Relaxed structures from a DFT study of WF6 adsorbed on fluorinated rutile SnO2(110), with 4.7 terminal F and 4.7 bridging F per nm²

They can include metastable forms and reference structures, such as a clean host or a free molecule. Learned potentials proposed many of the starting structures, and made any amorphous part.

A slab (F30O84Sn48W), relaxed in r2SCAN+rVV10 with the first 78 atoms held:
163
Lattice="11.7086 0 0 4.0184 10.9974 0 0 0 35" pbc="T T F"
F 2.622 1.834 5.001
F 5.241 3.667 5.001
F 7.865 5.499 5.001
F 10.487 7.33 5.001
F 13.108 9.16 5.001
F 4.019 10.996 5
F 7.162 0.92 5.77
F 9.783 2.751 5.77
F 12.404 4.586 5.769
F 3.317 6.419 5.77
F 5.939 8.251 5.77
F 8.559 10.085 5.769
Sn 11.705 0.003 6.897
Sn 2.618 1.837 6.897
Sn 5.239 3.67 6.898
Sn 7.86 5.502 6.898
Sn 10.481 7.336 6.897
Sn 13.102 9.168 6.897
O 9.626 0.186 7.003
O 4.697 1.655 7.011
O 12.247 2.019 7.004
O 7.318 3.487 7.01
O 3.159 3.853 7.006
O 9.939 5.321 7.011
O 5.781 5.686 7.006
O 12.559 7.154 7.012
O 8.402 7.519 7.005
O 3.473 8.987 7.01
O 11.023 9.352 7.005
O 6.094 10.82 7.011
Sn 5.851 0.004 7.1
Sn 8.472 1.837 7.101
Sn 11.093 3.67 7.098
Sn 13.714 5.503 7.1
Sn 4.627 7.336 7.1
Sn 7.248 9.169 7.099
O 7.161 0.921 8.353
O 9.782 2.755 8.352
O 12.402 4.587 8.352
O 3.316 6.42 8.352
O 5.937 8.254 8.352
O 8.558 10.087 8.352
O 11.704 0.006 8.982
O 2.617 1.838 8.983
O 5.239 3.671 8.984
O 7.86 5.503 8.984
O 10.481 7.336 8.983
O 13.102 9.17 8.983
Sn 1.308 0.92 10.277
Sn 3.929 2.753 10.277
Sn 6.55 4.586 10.278
Sn 9.171 6.419 10.278
Sn 11.792 8.252 10.277
Sn 14.413 10.085 10.277
O 9.217 0.771 10.363
Sn 7.162 0.921 10.416
O 5.106 1.071 10.364
O 11.839 2.604 10.364
Sn 9.783 2.753 10.415
O 7.727 2.903 10.363
O 2.751 4.437 10.364
Sn 12.404 4.586 10.414
O 10.348 4.736 10.364
O 5.373 6.27 10.362
Sn 3.317 6.42 10.415
O 12.969 6.569 10.362
O 7.994 8.103 10.363
Sn 5.938 8.252 10.415
O 3.882 8.402 10.363
O 10.614 9.936 10.362
Sn 8.559 10.085 10.415
O 6.503 10.235 10.362
O 11.706 0.004 11.594
O 2.618 1.837 11.595
O 5.239 3.671 11.595
O 7.86 5.504 11.595
O 10.482 7.336 11.595
O 13.102 9.169 11.594
O 7.16 0.923 12.454
O 9.78 2.756 12.453
O 12.402 4.589 12.453
O 3.315 6.422 12.453
O 5.936 8.254 12.454
O 8.558 10.087 12.454
Sn 11.705 0.006 13.632
Sn 2.617 1.839 13.633
Sn 5.238 3.672 13.632
Sn 7.859 5.505 13.632
Sn 10.481 7.337 13.632
Sn 13.101 9.17 13.631
O 9.649 0.154 13.68
O 4.673 1.689 13.688
O 12.269 1.988 13.68
O 7.294 3.522 13.688
O 3.183 3.821 13.681
O 9.915 5.354 13.687
O 5.804 5.653 13.681
O 12.537 7.188 13.687
O 8.425 7.486 13.682
O 3.449 9.02 13.688
O 11.046 9.319 13.682
O 6.07 10.853 13.687
Sn 5.85 0.005 13.772
Sn 8.472 1.838 13.772
Sn 11.092 3.671 13.77
Sn 13.714 5.504 13.77
Sn 4.626 7.336 13.772
Sn 7.247 9.17 13.771
O 7.165 0.918 15.065
O 9.787 2.75 15.066
O 12.406 4.584 15.063
O 3.319 6.414 15.066
O 5.939 8.249 15.065
O 8.559 10.084 15.065
O 11.699 0.014 15.695
O 2.61 1.846 15.695
O 5.233 3.68 15.694
O 7.854 5.511 15.695
O 10.477 7.342 15.694
O 13.097 9.177 15.694
Sn 3.929 2.758 16.947
Sn 6.549 4.589 16.948
Sn 9.168 6.424 16.946
Sn 11.789 8.256 16.946
Sn 14.411 10.087 16.946
Sn 1.303 0.922 16.951
O 5.085 1.107 17.029
O 7.703 2.939 17.034
O 10.32 4.771 17.026
O 12.945 6.607 17.026
O 8.015 8.074 17.048
O 3.856 8.436 17.033
O 10.635 9.906 17.048
O 6.475 10.267 17.031
O 9.24 0.742 17.051
O 11.864 2.578 17.06
O 2.767 4.404 17.06
Sn 12.398 4.595 17.145
O 5.392 6.239 17.051
Sn 7.16 0.924 17.151
Sn 9.781 2.757 17.154
Sn 3.314 6.421 17.154
Sn 5.935 8.255 17.151
Sn 8.554 10.091 17.151
F 2.649 1.798 18.261
F 5.244 3.669 18.276
F 7.861 5.504 18.277
F 10.482 7.335 18.276
F 13.102 9.168 18.276
F 15.722 10.992 18.275
F 7.154 0.933 19.049
F 12.351 4.662 19.044
F 5.928 8.264 19.049
F 8.547 10.103 19.048
F 9.763 2.783 19.051
F 3.296 6.441 19.051
F 0.801 2.061 20.181
F 2.955 3.565 20.266
F 2.991 1.163 21.195
W 1.947 2.645 21.51
F 12.613 4.12 21.799
F 0.978 1.695 22.744
F 3.105 3.178 22.828

A slab (F30O84Sn48W), relaxed in r2SCAN+rVV10 with the first 78 atoms held:
163
Lattice="11.7086 0 0 4.0184 10.9974 0 0 0 35" pbc="T T F"
F 2.622 1.834 5.001
F 5.241 3.667 5.001
F 7.865 5.499 5.001
F 10.487 7.33 5.001
F 13.108 9.16 5.001
F 4.019 10.996 5
F 7.162 0.92 5.77
F 9.783 2.751 5.77
F 12.404 4.586 5.769
F 3.317 6.419 5.77
F 5.939 8.251 5.77
F 8.559 10.085 5.769
Sn 11.705 0.003 6.897
Sn 2.618 1.837 6.897
Sn 5.239 3.67 6.898
Sn 7.86 5.502 6.898
Sn 10.481 7.336 6.897
Sn 13.102 9.168 6.897
O 9.626 0.186 7.003
O 4.697 1.655 7.011
O 12.247 2.019 7.004
O 7.318 3.487 7.01
O 3.159 3.853 7.006
O 9.939 5.321 7.011
O 5.781 5.686 7.006
O 12.559 7.154 7.012
O 8.402 7.519 7.005
O 3.473 8.987 7.01
O 11.023 9.352 7.005
O 6.094 10.82 7.011
Sn 5.851 0.004 7.1
Sn 8.472 1.837 7.101
Sn 11.093 3.67 7.098
Sn 13.714 5.503 7.1
Sn 4.627 7.336 7.1
Sn 7.248 9.169 7.099
O 7.161 0.921 8.353
O 9.782 2.755 8.352
O 12.402 4.587 8.352
O 3.316 6.42 8.352
O 5.937 8.254 8.352
O 8.558 10.087 8.352
O 11.704 0.006 8.982
O 2.617 1.838 8.983
O 5.239 3.671 8.984
O 7.86 5.503 8.984
O 10.481 7.336 8.983
O 13.102 9.17 8.983
Sn 1.308 0.92 10.277
Sn 3.929 2.753 10.277
Sn 6.55 4.586 10.278
Sn 9.171 6.419 10.278
Sn 11.792 8.252 10.277
Sn 14.413 10.085 10.277
O 9.217 0.771 10.363
Sn 7.162 0.921 10.416
O 5.106 1.071 10.364
O 11.839 2.604 10.364
Sn 9.783 2.753 10.415
O 7.727 2.903 10.363
O 2.751 4.437 10.364
Sn 12.404 4.586 10.414
O 10.348 4.736 10.364
O 5.373 6.27 10.362
Sn 3.317 6.42 10.415
O 12.969 6.569 10.362
O 7.994 8.103 10.363
Sn 5.938 8.252 10.415
O 3.882 8.402 10.363
O 10.614 9.936 10.362
Sn 8.559 10.085 10.415
O 6.503 10.235 10.362
O 11.706 0.004 11.594
O 2.618 1.837 11.595
O 5.239 3.671 11.595
O 7.86 5.504 11.595
O 10.482 7.336 11.595
O 13.102 9.169 11.594
O 7.16 0.924 12.45
O 9.784 2.758 12.453
O 12.403 4.588 12.453
O 3.316 6.42 12.453
O 5.937 8.254 12.454
O 8.554 10.086 12.453
Sn 11.703 0.005 13.634
Sn 2.617 1.838 13.633
Sn 5.239 3.671 13.632
Sn 7.86 5.504 13.633
Sn 10.482 7.338 13.635
Sn 13.102 9.17 13.637
O 9.648 0.156 13.677
O 4.674 1.688 13.685
O 12.27 1.986 13.684
O 7.295 3.521 13.684
O 3.184 3.82 13.683
O 9.917 5.355 13.691
O 5.804 5.652 13.683
O 12.537 7.188 13.688
O 8.426 7.486 13.684
O 3.449 9.02 13.687
O 11.046 9.321 13.677
O 6.07 10.852 13.691
Sn 5.849 0.004 13.763
Sn 8.474 1.839 13.763
Sn 11.094 3.671 13.773
Sn 13.715 5.503 13.771
Sn 4.627 7.336 13.771
Sn 7.248 9.169 13.774
O 7.163 0.919 15.053
O 9.782 2.747 15.066
O 12.408 4.581 15.064
O 3.318 6.418 15.064
O 5.942 8.247 15.064
O 8.566 10.084 15.066
O 11.688 0.016 15.699
O 2.619 1.84 15.695
O 5.239 3.671 15.695
O 7.858 5.503 15.696
O 10.477 7.356 15.699
O 13.091 9.185 15.7
Sn 1.306 0.921 16.945
Sn 3.927 2.758 16.949
Sn 6.546 4.59 16.949
Sn 9.171 6.421 16.946
O 5.092 1.109 17.038
O 11.858 2.571 17.047
O 7.696 2.93 17.037
O 2.774 4.406 17.043
O 10.326 4.772 17.022
O 5.394 6.238 17.043
O 12.943 6.597 17.027
O 8.019 8.073 17.047
Sn 11.792 8.254 16.965
O 3.865 8.437 17.027
Sn 14.413 10.086 16.964
O 6.477 10.268 17.021
O 9.222 0.739 17.065
Sn 7.158 0.926 17.125
Sn 3.313 6.426 17.15
O 10.644 9.921 17.064
Sn 9.782 2.758 17.15
Sn 12.403 4.588 17.151
Sn 5.938 8.254 17.151
Sn 8.555 10.088 17.15
F 0.006 0.006 18.277
F 2.622 1.834 18.274
F 5.241 3.668 18.279
F 7.863 5.498 18.274
F 10.477 7.329 18.277
F 13.153 9.097 18.262
F 9.752 2.815 19.044
F 12.397 4.59 19.047
F 3.315 6.423 19.045
F 5.937 8.261 19.047
F 8.509 10.133 19.043
F 7.084 1.034 19.066
F 9.287 0.109 19.966
F 11.206 9.639 19.962
W 11.838 10.968 21.119
F 6.014 0.288 21.226
F 8.146 1.773 21.236
F 12.835 9.541 21.736
F 7.697 0.129 22.95
